Relaxed crystal structures

Ni2TiSi (Fm-3m), relaxed in r2SCAN:
{"group": "Fm-3m", "cell": {"a": 5.744}, "sites": [["Ni", "8c", 0.25, 0.25, 0.25], ["Ti", "4b", 0.5, 0.5, 0.5], ["Si", "4a", 0, 0, 0]]}

Ni2Bi3 (P63/mmc), relaxed in r2SCAN:
{"group": "P6_3/mmc", "cell": {"a": 3.957, "c": 16.624}, "sites": [["Ni", "4e", 0, 0, 0.1689], ["Bi", "2c", "1/3", "2/3", 0.25], ["Bi", "4f", "1/3", "2/3", 0.5843]]}

Ni2Sb3 (P63/mmc), relaxed in r2SCAN:
{"group": "P6_3/mmc", "cell": {"a": 3.844, "c": 15.487}, "sites": [["Ni", "4e", 0, 0, 0.1663], ["Sb", "2c", "1/3", "2/3", 0.25], ["Sb", "4f", "1/3", "2/3", 0.5805]]}
